Relaxed structures: amorphous Si44Ge22S34

A learned potential made each cell by melting and quenching, and DFT then relaxed it at 0 K.

A cell of the glass, with its volume free (22 Ge, 34 S and 44 Si atoms), relaxed in r2SCAN+rVV10:
100
Lattice="13.0039 0 0 0 13.0039 0 0 0 13.0039" pbc="T T T"
S 3.286 1.46 0.235
Si 0.521 8.86 0.502
Ge 11.987 1.566 0.625
Si 9.747 0.602 0.769
S 10.137 11.465 0.845
Ge 11.67 7.296 0.923
S 10.734 3.634 1.053
S 4.277 4.912 1.098
S 8.228 5.783 1.086
Si 9.332 7.702 1.123
Ge 6.266 11.647 1.248
Ge 6.273 9.154 1.29
Si 3.154 3.177 1.514
S 1.165 3.931 1.605
Si 4.017 8.202 1.653
Si 7.769 0.391 2.066
S 0.685 10.227 2.2
S 6.509 2.117 2.256
S 4.459 12.202 2.559
S 12.768 0.959 2.896
Si 4.216 6.109 2.94
Si 2.391 9.167 3.031
Si 11.309 4.137 3.08
S 9.399 8.526 3.061
Si 4.967 1.121 3.333
Ge 11.941 6.498 3.322
S 3.325 2.445 3.51
Ge 7.12 8.299 3.482
Ge 0.362 3.124 3.551
S 5.817 5.015 3.948
Si 1.239 7.301 3.857
S 9.923 2.82 4.136
Si 8.156 12.595 4.224
S 10.209 12.141 4.349
Si 11.159 1.036 4.352
S 2.662 5.789 4.42
Ge 7.097 10.501 4.613
Si 2.947 10.325 5.099
S 1.928 12.252 5.136
S 8.389 5.806 5.65
Ge 5.179 0.78 5.715
S 7.541 1.226 5.694
Ge 5.1 11.261 5.735
Si 11.584 6.828 5.755
Si 0.419 8.397 5.818
Si 6.244 5.83 5.871
S 12.15 10.15 5.959
Si 0.339 2.993 6.055
S 5.037 7.57 6.198
Si 12.263 0.942 6.391
Ge 8.205 9.358 6.486
Si 0.414 11.809 6.584
Si 9.479 7.374 6.661
Ge 11.682 4.601 6.788
S 2.286 9.053 6.772
Ge 4.293 2.492 7.487
Si 6.232 8.653 7.641
Si 1.97 3.326 7.683
Si 8.309 0.995 7.791
Si 5.808 4.397 7.751
Si 5.522 10.875 8.011
Si 10.71 1.068 8.14
S 9.166 10.495 8.163
S 1.933 5.421 8.29
Ge 9.809 4.367 8.468
Si 7.612 11.889 8.619
Ge 7.683 3.219 8.662
Si 1.429 11.348 8.715
Si 12.839 5.321 8.771
Si 9.861 6.769 8.937
Si 3.692 11.727 9.18
S 11.327 12.341 9.237
S 5.077 5.584 9.415
S 11.949 7.194 9.383
Ge 3.834 1.127 9.572
Si 6.203 7.414 9.591
Si 1.542 1.966 9.67
S 0.987 9.558 9.829
Ge 10.808 2.598 9.975
Si 0.284 12.946 9.957
Si 12.536 4.047 10.715
Ge 8.287 7.243 10.729
Ge 8.048 12.352 10.903
S 4.997 8.553 10.963
S 10.897 9.663 10.992
Si 7.776 3.303 11.137
Si 4.39 10.653 11.135
S 1.404 3.284 11.366
Ge 9.161 1.43 11.544
Si 12.916 10.192 11.614
Si 4.866 1.391 11.747
S 5.815 3.278 11.972
Si 8.805 5.319 12.037
Si 9.328 10.673 12.036
S 0.289 12.294 12.002
Si 5.904 12.288 11.999
Ge 11.274 5.282 12.437
Ge 2.628 7.894 12.631
Si 8.024 8.824 12.57
S 3.08 10.32 12.749

A cell of the glass, with its volume free (22 Ge, 34 S and 44 Si atoms), relaxed in r2SCAN+rVV10:
100
Lattice="13.0498 0 0 0 13.0498 0 0 0 13.0498" pbc="T T T"
Si 11.626 2.669 0.045
Si 5.045 8.437 0.187
Si 9.313 2.003 0.313
S 8.762 5.641 0.3
Ge 5.36 10.907 0.543
Si 9.36 12.752 0.458
Si 3.06 4.754 0.59
Si 12.464 4.827 0.663
Si 11.686 12.441 0.715
Si 3.138 7.147 0.752
S 11.898 8.16 1.024
Ge 8.424 9.194 1.336
S 12.6 1.231 1.376
S 6.153 0.99 1.487
Ge 7.614 11.457 1.599
Si 6.46 3.864 1.754
S 1.217 4.41 1.767
Si 6.499 7.936 1.993
Si 11.409 6.37 2.104
S 2.079 11.261 2.158
Si 10.571 9.256 2.279
Si 8.389 2.56 2.413
Si 4.228 3.847 2.411
Si 9.184 5.618 2.377
Si 4.144 10.894 2.594
Si 11.739 11.2 2.685
Si 6.919 5.867 2.946
S 3.165 2.057 3.041
Ge 3.031 7.441 3.149
Si 5.059 1.164 3.236
S 9.939 3.826 3.33
Si 4.907 8.902 3.516
Si 0.765 10.657 3.771
Ge 7.308 11.885 3.97
Si 3.976 5.445 4.123
S 10.42 12.235 4.065
Si 12.263 6.938 4.225
Si 1.114 8.344 4.243
S 4.862 12.251 4.169
Si 7.899 1.186 4.318
Si 10.571 8.59 4.518
S 8.445 8.089 4.741
S 6.035 2.101 4.886
S 5.948 5.791 4.902
Ge 0.881 3.277 5.255
Si 7.397 9.863 5.379
S 1.257 11.908 5.48
S 5.384 9.211 5.636
Ge 10.695 10.696 5.766
S 2.817 4.756 5.894
Ge 12.606 5.321 5.949
S 11.148 2.023 5.95
Si 9.101 1.466 6.322
S 1.826 8.397 6.291
S 8.659 5.039 6.759
Si 1.564 6.379 6.92
Ge 12.58 11.824 6.964
S 10.799 7.792 7.23
Si 8.678 10.511 7.161
Si 10.635 5.659 7.275
Si 12.153 1.147 7.613
S 0.881 2.452 7.645
Si 8.362 3.137 7.776
Ge 8.526 12.751 7.829
S 4.601 12.959 7.846
S 6.276 2.792 8.231
Si 9.296 8.655 8.511
Ge 4.218 10.594 8.523
Si 6.429 0.66 8.741
S 2.533 6.685 8.817
S 0.209 10.55 8.771
S 7.679 7.316 8.952
Ge 2.419 0.028 9.209
S 6.439 10.484 9.309
Si 11.392 5.3 9.409
Ge 0.234 3.829 9.494
Si 11.204 1.421 9.752
Ge 10.025 12.453 9.772
Si 9.341 2.884 9.915
Si 2.044 5.128 10.231
S 12.151 7.182 10.273
Si 11.785 10.927 10.277
Si 6.837 8.679 10.385
Ge 10.48 8.959 10.591
S 3.279 11.372 10.663
S 9.957 4.74 10.815
Si 6.59 0.369 11.068
Ge 2.359 1.753 11.147
Si 12.936 2.126 11.153
S 5.125 7.741 11.182
Ge 3.731 3.869 11.445
Ge 8.444 11.897 11.513
Ge 7.671 2.466 11.675
Ge 0.477 6.101 11.865
Ge 8.499 9.402 11.962
Si 4.573 12.521 12.007
S 12.83 11.604 12.081
Ge 6.604 4.647 12.477
S 1.649 7.939 12.469
S 3.108 0.644 12.98

A cell of the glass, with its volume free (22 Ge, 34 S and 44 Si atoms), relaxed in r2SCAN+rVV10:
100
Lattice="13.2138 0 0 0 13.2138 0 0 0 13.2138" pbc="T T T"
Si 3.993 5.458 0.122
S 8.665 2.634 0.482
Si 1.583 10.008 0.605
S 3.648 9.299 0.738
Si 2.158 6.577 1.131
Si 4.119 12.605 1.054
Ge 5.125 3.614 1.215
S 0.588 5.073 1.15
S 1.689 2.051 1.484
Si 11.696 0.319 1.635
Si 3.784 1.627 1.826
S 9.744 12.756 1.879
Si 8.624 1.371 2.228
S 10.687 5.311 2.249
S 11.716 2.325 2.33
S 7.483 6.391 2.357
Ge 4.773 10.639 2.446
S 6.673 0.507 2.621
S 0.001 12.421 2.716
Si 12.731 5.839 2.808
Ge 0.72 10.123 2.818
Si 6.058 4.887 3.146
S 2.467 7.213 3.187
Si 9.367 6.519 3.375
Si 12.494 8.172 3.445
S 10.266 8.642 3.359
Ge 2.81 10.733 4.061
Ge 3.514 1.678 4.19
Ge 4.024 5.813 4.225
Si 12.469 2.313 4.345
Si 8.816 2.287 4.421
Ge 0.407 4.449 4.632
Si 6.749 0.047 4.758
Si 6.803 3.473 4.93
Si 2.703 3.855 4.866
Si 0.127 0.19 4.97
Si 2.417 12.914 5.031
S 6.321 11.276 5.227
S 8.762 0.342 5.345
Si 5.39 1.72 5.636
S 11.99 11.865 5.642
Si 9.327 6.354 5.669
S 6.344 8.117 5.72
Si 10.654 2.77 5.754
Ge 12.662 7.944 5.796
Ge 10.292 8.525 5.879
Si 4.326 7.463 6
Si 2.975 9.43 6.106
Si 12.857 5.699 6.554
Si 10.703 4.867 6.731
Si 7.452 6.702 6.911
S 2.757 3.615 7.023
S 0.263 1.382 7.071
Ge 6.67 4.498 7.072
Si 0.923 9.102 7.198
Ge 3.263 12.633 7.304
Ge 9.062 9.922 7.539
Ge 12.989 11.146 7.567
Ge 6.892 11.387 7.56
S 3.925 10.494 7.747
Ge 11.246 1.534 7.829
Si 4.42 4.685 7.812
Ge 5.015 1.001 7.993
S 4.019 6.787 7.997
Si 1.113 13.011 8.294
Ge 7.45 0.657 8.434
S 0.567 5.715 8.487
Si 8.396 7.837 8.718
Si 10.929 10.962 8.723
Ge 7.926 3.289 8.83
Si 10.052 4.46 8.918
S 10.497 13.051 9.148
Si 0.669 7.771 9.156
S 11.486 2.988 9.55
Si 9.975 6.587 10.026
Ge 4.543 3.987 10.058
S 6.77 8.13 10.105
S 0.456 0.484 10.156
Si 4.115 1.659 10.218
Si 11.862 8.067 10.436
S 7.596 0.105 10.633
S 11.187 10.126 10.699
Si 6.765 4.175 10.797
Ge 2.467 7.755 10.801
S 2.759 11.404 10.96
Si 1.898 1.846 11.06
S 1.134 3.843 11.191
Ge 2.902 5.282 11.221
Si 7.057 6.413 11.39
Ge 4.278 9.656 11.478
Si 5.885 0.852 11.655
S 9.119 6.483 12.026
S 12.248 7.463 12.471
S 12.216 0.538 12.827
Si 6.699 2.812 12.773
Si 1.088 8.026 12.753
S 5.609 6.908 12.946
Si 2.256 12.029 12.941
S 5.75 12.329 12.892
Si 1.167 0.828 13.022

A cell of the glass, with its volume free (22 Ge, 34 S and 44 Si atoms), relaxed in r2SCAN+rVV10:
100
Lattice="12.9748 0 0 0 12.9748 0 0 0 12.9748" pbc="T T T"
Si 9.287 2.309 0.145
S 6.01 6.083 0.249
S 5.805 0.266 0.332
S 3.729 3.45 0.843
Ge 12.058 6.213 0.84
Ge 11.98 10.757 0.899
S 7.594 10.138 1.024
Ge 9.43 0.125 1.263
S 9.216 4.159 1.386
S 12.383 2.694 1.77
Si 5.623 3.142 1.792
Ge 11.775 8.49 1.947
Si 11.292 4.447 2.291
Si 5.769 5.455 2.297
Si 11.324 0.947 2.626
S 12.71 12.227 2.688
Ge 2.07 12.965 3.046
Si 7.102 10.608 3.084
S 7.488 6.58 3.167
S 3.997 5.995 3.383
S 9.872 8.891 3.35
S 5.229 11.601 3.374
S 4.722 2.087 3.457
S 2.679 9.24 3.458
S 7.946 0.869 3.822
Ge 9.101 11.728 3.786
Ge 6.499 8.532 4.142
Si 5.926 0.499 4.224
S 1.537 3.732 4.294
Si 11.835 8.959 4.257
Si 4.131 7.936 4.355
Ge 10.717 5.08 4.553
Si 2.167 11.051 4.675
Si 11.674 1.403 4.945
Ge 1.135 1.557 4.908
Si 8.404 5.413 4.851
S 7.391 3.594 5.155
Si 11.774 7.028 5.493
S 0.923 6.728 5.602
Si 12.893 10.65 5.58
Ge 10.739 3.242 6.186
Si 1.256 4.677 6.154
Si 9.145 11.725 6.234
Ge 11.394 12.466 6.272
Si 7.391 8.37 6.365
Si 5.374 0.18 6.544
Si 3.499 11.366 6.635
S 8.261 6.423 6.707
Si 3.86 7.606 6.701
Si 8.448 2.819 6.946
S 4.922 4.098 7.015
Ge 7.737 0.432 7.293
Ge 1.977 1.578 7.285
Si 9.119 9.659 7.319
Si 3.184 5.366 7.352
Si 11.07 8.198 7.428
S 5.618 8.647 7.533
Si 12.511 3.915 7.647
Si 4.303 2.073 7.675
Si 0.075 9.561 7.68
Ge 2.526 9.309 7.762
S 2.088 12.381 7.863
Si 11.787 0.154 8.548
Ge 6.005 5.634 8.739
Si 0.205 2.013 8.824
S 12.7 5.63 8.917
Ge 7.782 4.001 9.065
Ge 10.753 6.731 9.324
S 2.61 5.198 9.416
Si 12.536 11.077 9.426
S 5.267 11.444 9.383
Si 8.603 9.754 9.618
Si 7.892 0.397 9.685
S 4.462 2.267 9.917
S 2.765 9.082 10.039
Si 10.128 0.645 10.166
Si 4.448 4.542 10.268
S 7.892 7.862 10.358
Si 7.134 11.349 10.426
Ge 6.776 2.317 10.529
Ge 9.616 4.839 10.476
Si 10.677 10.289 10.694
Si 3.833 10.749 10.78
Si 12.872 2.376 11.126
Si 10.549 2.729 11.136
S 11.362 8.183 11.146
S 2.753 12.556 11.168
Si 0.892 11.601 11.316
Ge 0.766 5.925 11.829
S 1.269 3.578 12.109
S 12.795 0.348 12.237
Si 10.676 12.305 12.177
Ge 9.119 8.363 12.32
Si 4.141 5.15 12.569
S 4.654 10.039 12.606
Si 6.392 11.276 12.657
Ge 9.752 5.937 12.769
Si 6.933 2.102 12.945
S 2.739 6.659 12.886
S 0.975 10.16 12.868

A cell of the glass, with its volume free (22 Ge, 34 S and 44 Si atoms), relaxed in r2SCAN+rVV10:
100
Lattice="13.1315 0 0 0 13.1315 0 0 0 13.1315" pbc="T T T"
Si 1.883 9.364 0.007
S 2.661 4.697 0.387
S 10.607 8.998 0.509
Ge 5.668 11.352 0.477
Ge 12.186 1.576 0.629
Si 5.495 8.984 0.666
Si 11.916 12.141 0.848
S 6.826 2.741 0.921
S 9.935 2.421 0.96
S 12.758 6.347 0.988
S 3.441 8.295 0.996
Si 9.593 7.363 1.537
Ge 7.7 12.393 1.456
Si 0.529 10.564 1.56
Si 1.084 4.967 1.82
Si 1.911 12.412 1.785
Si 8.185 1.519 2.198
Ge 4.112 11.739 2.368
Ge 0.114 2.805 2.454
Si 5.911 8.454 2.861
Ge 8.217 8.699 2.995
Si 8.752 10.998 2.991
Si 10.897 11.853 2.966
S 5.693 6.349 3.109
S 5.145 0.341 3.434
Si 1.435 0.936 3.363
Ge 10.589 6.541 3.616
Ge 10.229 0.848 3.675
S 3.957 3.541 3.742
S 1.676 5.809 3.689
Ge 0.51 9.448 3.8
Ge 4.395 9.925 4.019
Si 11.552 2.79 4.134
Si 3.528 1.524 4.17
Ge 12.965 7.054 4.158
Ge 7.772 2.541 4.294
Ge 9.65 4.269 4.359
Si 12.191 11.098 4.723
Ge 5.807 3.717 5.024
Si 9.27 8.04 5.04
Si 7.914 11.609 5.113
Si 6.098 6.005 5.181
Ge 0.597 12.834 5.315
Ge 2.456 9.057 5.39
Si 8.73 0.659 5.522
Si 5.702 11.072 5.628
S 12.596 3.213 5.973
S 3.309 1.374 6.277
Si 8.155 6.422 6.264
Si 9.027 9.959 6.397
S 4.544 6.719 6.466
S 12.848 7.087 6.487
S 9.437 4.741 6.574
Si 12.529 1.239 6.74
Si 10.891 11.237 6.708
Ge 2.049 11.252 6.679
Ge 4.211 12.525 6.821
Si 10.375 0.381 7.124
S 2.239 4.357 7.086
S 5.635 3.384 7.233
S 5.616 9.705 7.349
Si 4.253 4.929 7.579
Si 0.98 5.922 7.771
Si 7.551 9.173 8.088
S 5.878 0.104 8.236
S 7.744 7.044 8.277
S 11.888 10.445 8.478
Si 0.676 11.586 8.735
S 2.067 7.458 8.836
Ge 0.201 0.847 8.965
S 12.594 4.989 8.99
S 9.56 0.76 9.061
S 4.617 4.936 9.678
S 1.731 2.236 9.946
S 3.521 11.771 10.065
Si 5.361 12.877 10.234
Si 3.395 6.536 10.286
Ge 11.377 0.878 10.423
Si 0.523 3.936 10.542
Ge 7.85 9.59 10.481
S 4.638 8.269 10.603
Ge 10.407 10.154 10.727
S 0.657 10.669 10.686
S 8.257 3.165 10.872
S 10.201 6.642 11.067
S 5.217 1.526 11.416
Si 6.808 11.556 11.412
Si 11.846 2.889 11.694
Si 1.807 5.605 11.739
Si 6.43 8.017 11.842
Si 11.434 8.21 11.798
Si 2.357 11.321 11.811
Si 10.67 12.259 11.933
Si 7.221 1.803 12.171
S 6.969 5.979 12.201
Si 9.72 3.723 12.334
Si 0.517 7.477 12.431
Si 8.439 12.873 12.376
Si 9.053 5.967 12.778
S 2.078 0.04 12.884

A cell of the glass, with its volume free (22 Ge, 34 S and 44 Si atoms), relaxed in r2SCAN+rVV10:
100
Lattice="13.2555 0 0 0 13.2555 0 0 0 13.2555" pbc="T T T"
Si 5.178 9.8 0.018
S 8.496 7.728 0.171
Ge 11.878 6.542 0.566
Si 4.219 6.523 0.866
S 10.848 10.089 0.871
S 0.061 12.083 0.98
Ge 5.273 4.313 1.185
Ge 10.489 1.104 1.308
Si 7.821 4.054 1.319
Ge 8.012 1.65 1.528
Ge 12.567 8.661 1.624
Si 9.068 9.133 1.7
Ge 0.977 2.748 1.813
Si 7.68 11.021 1.837
Si 11.295 12.086 1.94
S 5.639 10.358 2.029
S 3.28 7.928 2.233
S 2.97 12.942 2.207
Si 0.908 0.387 2.28
Si 3.297 3.281 2.447
Si 11.253 5.474 2.613
Ge 0.894 10.354 2.801
Si 9.044 4.782 3.147
Si 12.684 3.755 3.377
Si 11.246 1.914 3.565
Si 3.433 1.208 3.665
Si 7.481 1.281 3.822
S 11.515 7.363 3.759
Si 9.45 8.053 3.807
Ge 8.205 12.219 3.97
Si 3.134 7.06 4.143
Ge 12.113 11.348 4.094
Si 2.959 4.746 4.233
S 8.116 6.444 4.201
Si 12.918 0.345 4.292
Ge 9.2 2.828 4.576
S 1.328 8.027 4.876
Si 5.364 1.364 4.99
S 6.512 11.215 5.112
Si 0.8 4.45 5.166
Si 1.756 0.819 5.324
S 4.752 7.842 5.313
Si 10.038 11.147 5.281
S 9.249 9.165 5.603
Ge 4.173 3.408 5.908
Si 0.682 6.518 6.284
Si 1.872 2.822 6.445
Si 5.61 12.66 6.375
S 8.666 0.619 6.656
S 11.441 2.745 6.736
S 4.008 11.294 6.833
Si 4.299 6.84 7.091
Si 2.306 12.539 7.074
S 12.092 7.168 7.232
S 0.631 11.216 7.207
Ge 9.229 3.31 7.393
S 5.394 4.978 7.387
Si 9.736 12.192 7.431
S 2.293 6.304 7.712
Ge 7.075 13.216 8.284
Si 12.27 2.082 8.56
Si 1.331 2.325 8.579
S 8.242 11.213 8.6
S 5.194 7.916 8.673
Ge 11.303 13.176 9.041
Si 2.456 0.391 9.143
S 9.984 4.763 9.116
Ge 13.119 11.579 9.331
Ge 8.175 1.998 9.447
Si 12.249 7.173 9.419
Si 5.344 5.951 9.503
S 4.4 0.973 9.783
S 2.345 9.01 9.833
Si 1.817 4.008 10.048
Ge 0.096 9.207 10.009
Si 11.484 3.669 10.115
S 7.262 5.802 10.222
Si 13.146 5.275 10.381
S 10.414 7.763 10.492
S 1.512 12.415 10.608
Ge 9.903 0.802 10.894
Si 3.723 5.028 10.905
Ge 7.268 3.674 11.109
S 1.536 2.484 11.645
S 6.357 10.759 11.78
Si 2.259 8.731 11.934
S 9.501 12.097 12.011
Ge 4.008 1.219 12.145
Si 5.044 3.507 12.146
Si 10.988 2.635 12.248
Si 10.036 6.642 12.35
S 0.202 9.247 12.312
Si 2.629 6.437 12.466
Ge 9.191 4.295 12.598
Ge 0.435 5.532 12.669
S 5.442 7.737 12.783
Si 0.02 3.238 12.989
Si 7.612 12.052 12.966
S 6.67 0.711 13.067
S 3.127 10.313 13.09
